Relaxed structures: Fm-3m LaMg3(100) on Pm-3m BaMoO3(100)

5 cells of LaMg3(100) on 9 of BaMoO3(100), with [031] along [010]; the film is strained by +2.4% and +2.4% in the plane and −2.1% along its normal. The learned potential PET-MAD placed the film on the substrate, for up to three pairs of terminations. DFT then relaxed up to 6 Å on each side of the interface, with the rest of the substrate held and the rest of the film rigid, and the same atoms of each slab alone.

The interface (27 Ba, 20 La, 60 Mg, 27 Mo and 81 O atoms), relaxed in r2SCAN+rVV10:
215
Lattice="12.0898 0 0 0 12.0898 0 0 0 38.4" pbc="T T F"
O 2.015 2.011 6.781
O 6.045 2.011 6.781
O 10.075 2.011 6.781
O 2.015 6.041 6.781
O 6.045 6.041 6.781
O 10.075 6.041 6.781
O 2.015 10.071 6.781
O 6.045 10.071 6.781
O 10.075 10.071 6.781
Ba 0.002 4.027 6.862
Ba 4.032 4.027 6.862
Ba 8.062 4.027 6.862
Ba 0.002 8.057 6.862
Ba 4.032 8.057 6.862
Ba 8.062 8.057 6.862
Ba 0.002 12.087 6.862
Ba 4.032 12.087 6.862
Ba 8.062 12.087 6.862
O 0.001 2.013 8.774
Mo 2.015 2.013 8.79
O 4.031 2.013 8.774
Mo 6.045 2.013 8.79
O 8.061 2.013 8.774
Mo 10.075 2.013 8.79
O 2.018 4.027 8.773
O 6.048 4.027 8.773
O 10.078 4.027 8.773
O 0.001 6.043 8.774
Mo 2.015 6.042 8.79
O 4.031 6.043 8.774
Mo 6.045 6.042 8.79
O 8.061 6.043 8.774
Mo 10.075 6.042 8.79
O 2.018 8.057 8.773
O 6.048 8.057 8.773
O 10.078 8.057 8.773
O 0.001 10.073 8.774
Mo 2.015 10.072 8.79
O 4.031 10.073 8.774
Mo 6.045 10.072 8.79
O 8.061 10.073 8.774
Mo 10.075 10.072 8.79
O 2.018 12.087 8.773
O 6.048 12.087 8.773
O 10.078 12.087 8.773
O 2.017 2.016 10.826
O 6.047 2.016 10.826
O 10.077 2.016 10.826
Ba 4.027 4.026 10.829
Ba 8.057 4.026 10.829
Ba 12.087 4.026 10.829
O 2.017 6.046 10.826
O 6.047 6.046 10.826
O 10.077 6.046 10.826
Ba 4.027 8.056 10.829
Ba 8.057 8.056 10.829
Ba 12.087 8.056 10.829
O 2.017 10.076 10.826
O 6.047 10.076 10.826
O 10.077 10.076 10.826
Ba 4.027 12.086 10.829
Ba 8.057 12.086 10.829
Ba 12.087 12.086 10.829
O 2.015 0 12.813
O 6.043 0 12.812
O 10.076 0.001 12.819
Mo 2.007 2.019 12.81
O 4.029 2.022 12.812
Mo 6.049 2.018 12.802
O 8.062 2.014 12.812
Mo 10.075 2.015 12.81
O 12.085 2.017 12.819
O 2.01 4.031 12.822
O 6.051 4.034 12.812
O 10.068 4.031 12.818
Mo 2.013 6.04 12.814
O 4.032 6.041 12.816
Mo 6.05 6.049 12.812
O 8.06 6.047 12.823
Mo 10.069 6.046 12.812
O 12.083 6.045 12.823
O 2.013 8.053 12.82
O 6.047 8.059 12.821
O 10.075 8.063 12.823
O 0.003 10.072 12.82
Mo 2.017 10.071 12.812
O 4.031 10.07 12.819
Mo 6.045 10.071 12.81
O 8.062 10.077 12.815
Mo 10.076 10.078 12.809
Ba 4.043 0.014 14.765
Ba 8.054 0.014 14.796
Ba 12.088 0.007 14.829
O 1.996 2.001 14.802
O 6.052 2.029 14.798
O 10.073 2.029 14.811
Ba 4.049 4.022 14.785
Ba 8.054 4.023 14.819
Ba 12.052 4.028 14.84
O 2.005 6.044 14.82
O 6.038 6.047 14.816
O 10.069 6.055 14.834
Ba 4.04 8.034 14.844
Ba 8.06 8.069 14.833
Ba 12.086 8.053 14.797
O 2.013 10.061 14.814
O 6.063 10.066 14.803
O 10.086 10.078 14.824
O 3.996 1.977 16.835
O 1.962 4.008 16.837
O 4.051 10.053 16.812
O 10.063 0.015 16.864
Mo 1.912 2.029 16.911
Mo 1.941 5.983 16.927
O 8.049 6.067 16.901
Mo 2.063 9.992 16.907
Mo 6.041 10 16.932
Mo 10.157 10.123 16.926
O 6.106 12.062 16.889
Mo 6.069 2.017 16.992
Mo 10.122 2.001 16.995
O 12.06 2.008 16.984
O 8.092 2.055 16.975
O 6.045 4.063 16.95
O 10.117 4.056 17.019
O 12.024 6.027 16.996
O 4.014 6.102 16.998
Mo 6.072 6.115 16.982
Mo 10.02 6.118 16.958
O 2.034 7.99 16.974
O 6.061 8.064 16.983
O 10.078 8.123 16.994
O 8.094 10.003 16.968
O 0.062 10.077 16.975
O 1.914 12.066 16.952
La 3.981 12.026 18.34
La 3.934 4.003 18.394
Mg 11.661 4.369 18.518
Mg 8.377 8.472 18.457
Mg 0.432 11.791 18.468
La 8.113 11.996 18.487
La 8.105 4.116 18.562
Mg 3.684 7.561 18.55
La 0.05 8.051 18.588
Mg 6.011 1.996 19.802
Mg 10.484 1.743 20.028
Mg 1.363 2.309 20.035
Mg 6.355 6.685 20.041
Mg 5.754 9.64 20.001
Mg 2.435 9.691 20.343
Mg 1.658 5.638 20.399
Mg 9.721 6.602 20.409
Mg 10.642 10.46 20.377
Mg 3.707 1.085 21.35
Mg 4.987 4.396 21.364
La 11.098 4.307 22.296
La 3.772 7.223 22.33
Mg 0.069 8.083 22.331
La 8.387 9.147 22.288
La 1.001 11.778 22.348
Mg 9.691 0.694 22.703
La 6.418 1.945 22.732
Mg 2.454 3.403 22.715
Mg 7.511 5.595 22.663
Mg 4.86 10.627 22.686
Mg 3.738 0.832 24.409
Mg 0.111 2.041 24.409
Mg 8.574 3.25 24.409
Mg 4.947 4.459 24.409
Mg 1.32 5.668 24.409
Mg 9.783 6.877 24.409
Mg 6.156 8.086 24.409
Mg 2.529 9.295 24.409
Mg 10.992 10.504 24.409
Mg 7.365 11.713 24.409
La 9.783 0.832 26.237
Mg 6.156 2.041 26.237
La 2.529 3.25 26.237
Mg 10.992 4.459 26.237
La 7.365 5.668 26.237
Mg 3.738 6.877 26.237
La 0.111 8.086 26.237
Mg 8.574 9.295 26.237
La 4.947 10.504 26.237
Mg 1.32 11.713 26.237
Mg 3.744 0.832 28.01
Mg 0.113 2.042 28.009
Mg 8.58 3.25 28.01
Mg 4.949 4.46 28.009
Mg 1.326 5.668 28.01
Mg 9.785 6.878 28.009
Mg 6.162 8.086 28.01
Mg 2.531 9.296 28.009
Mg 10.998 10.504 28.01
Mg 7.367 11.714 28.009
Mg 9.785 0.828 29.849
La 6.158 2.043 29.8
Mg 2.531 3.246 29.849
La 10.994 4.461 29.8
Mg 7.367 5.664 29.849
La 3.74 6.879 29.8
Mg 0.113 8.082 29.849
La 8.576 9.297 29.8
Mg 4.949 10.5 29.849
La 1.322 11.715 29.8
Mg 3.738 0.824 31.709
Mg 0.115 2.041 31.712
Mg 8.574 3.242 31.709
Mg 4.951 4.459 31.712
Mg 1.32 5.66 31.709
Mg 9.787 6.877 31.712
Mg 6.156 8.078 31.709
Mg 2.533 9.295 31.712
Mg 10.992 10.496 31.709
Mg 7.369 11.713 31.712

The strained slab of Fm-3m LaMg3(100) alone (20 La and 60 Mg atoms), relaxed in r2SCAN+rVV10:
80
Lattice="12.0898 0 0 0 12.0898 0 0 0 25.92" pbc="T T F"
La 9.776 0.849 6.463
La 2.521 3.268 6.464
La 7.359 5.686 6.463
La 0.104 8.102 6.464
La 4.94 10.52 6.463
Mg 6.15 2.057 6.679
Mg 10.986 4.476 6.68
Mg 3.731 6.893 6.68
Mg 8.567 9.311 6.68
Mg 1.313 11.729 6.679
Mg 3.731 0.849 8.355
Mg 0.104 2.057 8.357
Mg 8.566 3.268 8.356
Mg 4.941 4.475 8.355
Mg 1.313 5.686 8.357
Mg 9.776 6.893 8.357
Mg 6.149 8.103 8.357
Mg 2.522 9.311 8.356
Mg 10.985 10.521 8.356
Mg 7.358 11.729 8.356
Mg 9.776 0.849 10.172
La 6.149 2.057 10.205
Mg 2.522 3.267 10.171
La 10.985 4.475 10.205
Mg 7.358 5.685 10.172
La 3.731 6.893 10.204
Mg 0.104 8.103 10.172
La 8.567 9.312 10.204
Mg 4.94 10.521 10.172
La 1.314 11.729 10.205
Mg 3.731 0.848 12.031
Mg 0.105 2.057 12.031
Mg 8.567 3.266 12.031
Mg 4.941 4.475 12.031
Mg 1.313 5.684 12.031
Mg 9.776 6.893 12.031
Mg 6.149 8.102 12.031
Mg 2.522 9.311 12.031
Mg 10.985 10.52 12.031
Mg 7.358 11.729 12.031
La 9.776 0.848 13.859
Mg 6.149 2.057 13.859
La 2.522 3.266 13.859
Mg 10.985 4.475 13.859
La 7.358 5.684 13.859
Mg 3.731 6.893 13.859
La 0.105 8.102 13.859
Mg 8.567 9.311 13.859
La 4.941 10.52 13.859
Mg 1.313 11.729 13.859
Mg 3.738 0.849 15.632
Mg 0.106 2.058 15.631
Mg 8.574 3.267 15.632
Mg 4.942 4.476 15.631
Mg 1.32 5.685 15.632
Mg 9.778 6.894 15.631
Mg 6.156 8.103 15.632
Mg 2.524 9.312 15.631
Mg 10.992 10.521 15.632
Mg 7.36 11.73 15.631
La 6.151 2.059 17.422
La 10.987 4.477 17.422
La 3.733 6.895 17.422
La 8.569 9.313 17.422
La 1.315 11.731 17.422
Mg 9.778 0.844 17.471
Mg 2.525 3.262 17.471
Mg 7.361 5.68 17.471
Mg 0.107 8.098 17.471
Mg 4.943 10.516 17.471
Mg 3.731 0.841 19.331
Mg 0.108 2.057 19.334
Mg 8.567 3.259 19.331
Mg 4.944 4.475 19.334
Mg 1.313 5.676 19.331
Mg 9.78 6.893 19.334
Mg 6.149 8.094 19.331
Mg 2.526 9.311 19.334
Mg 10.985 10.512 19.331
Mg 7.362 11.729 19.334

The interface (27 Ba, 20 La, 60 Mg, 27 Mo and 81 O atoms), relaxed in r2SCAN+rVV10:
215
Lattice="12.0898 0 0 0 12.0898 0 0 0 38.4" pbc="T T F"
O 2.015 2.011 6.939
O 6.045 2.011 6.939
O 10.075 2.011 6.939
O 2.015 6.041 6.939
O 6.045 6.041 6.939
O 10.075 6.041 6.939
O 2.015 10.071 6.939
O 6.045 10.071 6.939
O 10.075 10.071 6.939
Ba 0.002 4.027 7.021
Ba 4.032 4.027 7.021
Ba 8.062 4.027 7.021
Ba 0.002 8.057 7.021
Ba 4.032 8.057 7.021
Ba 8.062 8.057 7.021
Ba 0.002 12.087 7.021
Ba 4.032 12.087 7.021
Ba 8.062 12.087 7.021
O 0.001 2.013 8.932
Mo 2.015 2.013 8.949
O 4.031 2.013 8.932
Mo 6.045 2.013 8.949
O 8.061 2.013 8.932
Mo 10.075 2.013 8.949
O 2.018 4.027 8.931
O 6.048 4.027 8.931
O 10.078 4.027 8.931
O 0.001 6.043 8.932
Mo 2.015 6.042 8.949
O 4.031 6.043 8.932
Mo 6.045 6.042 8.949
O 8.061 6.043 8.932
Mo 10.075 6.042 8.949
O 2.018 8.057 8.931
O 6.048 8.057 8.931
O 10.078 8.057 8.931
O 0.001 10.073 8.932
Mo 2.015 10.072 8.949
O 4.031 10.073 8.932
Mo 6.045 10.072 8.949
O 8.061 10.073 8.932
Mo 10.075 10.072 8.949
O 2.018 12.087 8.931
O 6.048 12.087 8.931
O 10.078 12.087 8.931
O 2.017 2.016 10.984
O 6.047 2.016 10.984
O 10.077 2.016 10.984
Ba 4.027 4.026 10.987
Ba 8.057 4.026 10.987
Ba 12.087 4.026 10.987
O 2.017 6.046 10.984
O 6.047 6.046 10.984
O 10.077 6.046 10.984
Ba 4.027 8.056 10.987
Ba 8.057 8.056 10.987
Ba 12.087 8.056 10.987
O 2.017 10.076 10.984
O 6.047 10.076 10.984
O 10.077 10.076 10.984
Ba 4.027 12.086 10.987
Ba 8.057 12.086 10.987
Ba 12.087 12.086 10.987
O 2.009 0.004 12.989
O 0.003 2.009 12.984
Mo 2.009 2.008 12.973
O 4.023 2.013 12.977
Mo 6.037 2.015 12.963
O 8.056 2.009 12.972
Mo 10.084 2.012 12.973
O 2.014 4.033 12.975
O 6.045 4.033 12.972
O 10.077 4.024 12.983
O 0.003 6.044 12.966
Mo 2.012 6.045 12.96
O 4.033 6.05 12.962
Mo 6.055 6.047 12.963
O 8.062 6.04 12.978
Mo 10.073 6.034 12.963
O 2.013 8.071 12.971
O 6.051 8.056 12.969
O 10.075 8.057 12.977
Mo 2.01 10.096 12.978
O 4.031 10.08 12.992
Mo 6.048 10.071 12.959
O 8.063 10.073 12.967
Mo 10.077 10.076 12.968
O 12.087 10.085 12.986
O 6.04 12.087 12.969
O 10.08 12.087 12.976
O 6.03 2.022 14.942
O 10.087 6.036 14.937
O 2.037 6.085 14.941
Ba 4.022 8.046 14.932
Ba 0.002 8.078 14.918
O 6.083 10.038 14.946
Ba 8.056 12.077 14.895
O 2.011 2.018 14.972
O 10.061 1.987 14.98
Ba 0.034 4.035 15.028
Ba 8.021 4.022 15.009
Ba 4.035 4.082 14.974
O 6.037 6.058 14.998
Ba 8.068 8.029 15.05
O 2 10.099 15.025
O 10.062 10.069 14.995
Ba 4.019 12.079 15.038
Ba 12.054 12.068 15.113
Mo 5.876 2.025 17.026
Mo 2.041 2.122 17.019
O 3.978 2.091 17.015
Mo 10.008 2.094 17.018
O 12.07 2.06 17.008
O 10.039 4.007 16.96
Mo 10.111 5.939 16.988
O 8.09 6.065 17.033
Mo 6.018 9.977 17.038
O 6.108 12.072 16.985
O 2.031 0.065 17.134
O 7.968 2.03 17.122
O 6.031 4.022 17.082
O 2.132 4.122 17.075
Mo 6.088 6.012 17.137
O 0.035 6.055 17.056
Mo 2.035 6.131 17.113
O 10.207 7.957 17.07
O 2.007 8.128 17.134
Mo 9.936 9.901 17.142
O 4.042 9.992 17.057
Mo 2.08 10.137 17.109
O 9.891 12.06 17.128
O 4.059 6.104 17.155
O 5.964 8.004 17.203
O 7.991 9.944 17.229
O 12.073 10.025 17.173
Mg 8.057 0.159 18.069
Mg 0.066 8.178 18.158
Mg 4.181 8.066 18.323
Mg 3.625 4.488 18.602
Mg 7.37 3.381 18.773
Mg 5.357 11.836 18.903
Mg 11.935 2.425 18.984
Mg 0.093 5.426 19.046
Mg 8.329 6.291 19.049
La 11.274 11.33 19.142
Mg 2.389 0.371 19.173
La 7.427 9.419 19.836
Mg 5.88 5.66 20.565
Mg 10.805 7.874 20.745
Mg 3.564 10.248 20.698
La 4.842 2.098 20.825
La 2.304 6.917 20.814
Mg 8.351 0.866 20.866
Mg 1.526 3.379 20.948
La 9.86 4.215 20.886
Mg 11.172 1.524 22.225
Mg 2.181 0.628 22.344
Mg 8.334 6.957 22.31
Mg 0.926 9.646 22.257
Mg 9.681 10.464 22.34
Mg 5.076 8.133 22.353
Mg 6.081 11.497 22.378
Mg 7.253 3.294 22.541
Mg 3.685 4.529 22.61
Mg 0.014 5.654 22.623
La 8.464 0.803 24.329
Mg 4.838 2.012 24.329
La 1.211 3.221 24.329
Mg 9.674 4.43 24.329
La 6.046 5.639 24.329
Mg 2.42 6.848 24.329
La 10.882 8.057 24.329
Mg 7.255 9.266 24.329
La 3.629 10.475 24.329
Mg 0.002 11.684 24.329
Mg 2.42 0.803 26.157
Mg 10.882 2.012 26.157
Mg 7.255 3.221 26.157
Mg 3.629 4.43 26.157
Mg 0.002 5.639 26.157
Mg 8.464 6.848 26.157
Mg 4.838 8.057 26.157
Mg 1.211 9.266 26.157
Mg 9.674 10.475 26.157
Mg 6.046 11.684 26.157
La 4.833 2.013 27.924
La 9.669 4.431 27.924
La 2.415 6.849 27.924
La 7.251 9.267 27.924
La 12.087 11.685 27.924
Mg 8.469 0.804 27.969
Mg 1.215 3.222 27.969
Mg 6.051 5.64 27.969
Mg 10.887 8.058 27.969
Mg 3.633 10.476 27.969
Mg 2.418 0.803 29.746
Mg 10.893 2.017 29.748
Mg 7.254 3.221 29.746
Mg 3.639 4.435 29.748
Mg 0 5.639 29.746
Mg 8.475 6.853 29.748
Mg 4.836 8.057 29.746
Mg 1.221 9.271 29.748
Mg 9.672 10.475 29.746
Mg 6.057 11.689 29.748
Mg 4.839 2.01 31.359
Mg 9.675 4.428 31.359
Mg 2.421 6.846 31.359
Mg 7.257 9.264 31.359
Mg 0.003 11.682 31.359
La 8.469 0.807 31.609
La 1.216 3.225 31.609
La 6.051 5.643 31.609
La 10.887 8.061 31.609
La 3.634 10.479 31.609

The strained slab of Fm-3m LaMg3(100) alone (20 La and 60 Mg atoms), relaxed in r2SCAN+rVV10:
80
Lattice="12.0898 0 0 0 12.0898 0 0 0 25.92" pbc="T T F"
Mg 2.378 0.842 6.511
Mg 10.843 2.057 6.511
Mg 7.214 3.26 6.511
Mg 3.589 4.474 6.511
Mg 12.05 5.678 6.511
Mg 8.425 6.892 6.511
Mg 4.796 8.096 6.511
Mg 1.171 9.31 6.511
Mg 9.632 10.514 6.511
Mg 6.007 11.728 6.511
Mg 8.425 0.844 8.4
Mg 1.171 3.262 8.4
Mg 6.007 5.68 8.4
Mg 10.843 8.098 8.4
Mg 3.589 10.516 8.4
La 4.796 2.055 8.498
La 9.632 4.473 8.498
La 2.378 6.891 8.498
La 7.214 9.309 8.498
La 12.05 11.727 8.498
Mg 2.379 0.845 10.269
Mg 10.841 2.055 10.269
Mg 7.215 3.263 10.269
Mg 3.587 4.473 10.269
Mg 12.051 5.681 10.269
Mg 8.423 6.891 10.269
Mg 4.797 8.099 10.269
Mg 1.169 9.309 10.269
Mg 9.633 10.517 10.269
Mg 6.005 11.727 10.269
La 8.423 0.845 12.059
Mg 4.796 2.054 12.059
La 1.169 3.263 12.059
Mg 9.632 4.472 12.059
La 6.005 5.681 12.059
Mg 2.378 6.89 12.059
La 10.841 8.099 12.059
Mg 7.214 9.308 12.059
La 3.587 10.517 12.059
Mg 12.05 11.726 12.059
Mg 2.378 0.845 13.887
Mg 10.841 2.054 13.887
Mg 7.214 3.263 13.887
Mg 3.587 4.472 13.887
Mg 12.05 5.681 13.887
Mg 8.423 6.89 13.887
Mg 4.796 8.099 13.887
Mg 1.169 9.308 13.887
Mg 9.632 10.517 13.887
Mg 6.005 11.726 13.887
Mg 8.428 0.847 15.699
La 4.791 2.056 15.654
Mg 1.174 3.265 15.699
La 9.627 4.474 15.654
Mg 6.01 5.683 15.699
La 2.373 6.892 15.654
Mg 10.846 8.101 15.699
La 7.209 9.309 15.654
Mg 3.592 10.519 15.699
La 12.045 11.727 15.654
Mg 2.376 0.846 17.476
Mg 10.852 2.06 17.478
Mg 7.212 3.264 17.476
Mg 3.598 4.478 17.478
Mg 12.048 5.682 17.476
Mg 8.434 6.896 17.478
Mg 4.794 8.1 17.476
Mg 1.18 9.314 17.478
Mg 9.63 10.518 17.476
Mg 6.016 11.732 17.478
Mg 4.797 2.052 19.089
Mg 9.633 4.47 19.089
Mg 2.379 6.888 19.089
Mg 7.215 9.306 19.089
Mg 12.051 11.724 19.089
La 8.428 0.849 19.339
La 1.174 3.267 19.339
La 6.01 5.685 19.339
La 10.846 8.103 19.339
La 3.592 10.521 19.339
